Relaxed point defects in NaGaO2 (Pna21)

Each is one defect in a periodic cell, named by the atoms that it adds and removes. Nearby atoms may have rearranged, and its site needn't be the most stable one. Unless it was free, the lattice is the bulk crystal's, which may come from another functional.

One O vacancy (Ga16Na16O31), relaxed in HSE06:
63
Lattice="-5.565 -7.1381 5.329 11.1299 0 0 11.1299 14.2763 0" pbc="T T T"
Na 5.969 0.871 0.04
Na 11.507 0.864 0.009
Na 3.179 2.663 0.014
Na 11.543 8 0.005
Na 8.736 9.833 0.025
Ga 17.056 11.644 0.02
Ga 5.903 4.464 0.086
Ga 8.693 6.209 0.118
Ga 14.236 6.215 0.111
Ga 11.48 11.61 0.085
Ga 14.273 13.378 0.07
Ga 19.839 13.386 0.073
Ga 11.444 4.308 0.33
O 16.906 11.347 1.841
O 3.061 -0.635 1.901
O 8.567 -0.646 1.902
O 5.776 4.189 1.913
O 8.519 6.491 1.938
O 14.122 6.515 1.933
O 11.33 11.354 1.912
O 17.331 8.336 2.24
O 11.792 1.171 2.317
O 3.443 2.382 2.317
O 9.016 2.405 2.278
O 11.772 8.333 2.308
O 8.975 9.54 2.335
O 14.551 9.548 2.281
O 6.223 1.149 2.354
Ga 10.853 2.799 2.525
Na 2.37 -2.693 2.636
Na 5.188 6.293 2.636
Na 10.687 6.359 2.625
Na 7.899 -2.695 2.746
Na -0.417 -0.862 2.685
Ga 2.442 0.883 2.74
Ga 8.029 0.906 2.737
Na 7.922 4.419 2.701
Na 13.669 4.435 2.688
Ga 7.958 8.046 2.744
Ga 13.554 8.061 2.748
Ga 16.335 9.824 2.712
Na 5.182 -0.923 2.792
Ga 5.222 2.649 2.758
Ga 10.762 9.819 2.75
O 10.947 3.039 4.387
O 5.34 -4.214 4.535
O -0.235 -4.208 4.578
O 2.606 0.604 4.567
O 8.135 0.607 4.566
O 5.334 2.937 4.582
O 8.08 7.76 4.568
O 13.684 7.785 4.574
O 13.279 4.761 4.936
O 10.481 5.995 4.903
O 2.116 -2.399 4.966
O -0.674 -1.183 4.995
O 7.707 4.73 5.005
O 4.923 5.968 4.957
O 7.655 -2.448 5.138
O 4.941 -1.258 5.194
Na 11.514 0.92 5.211
Na 3.168 -4.431 5.304
Na 8.808 2.699 5.269
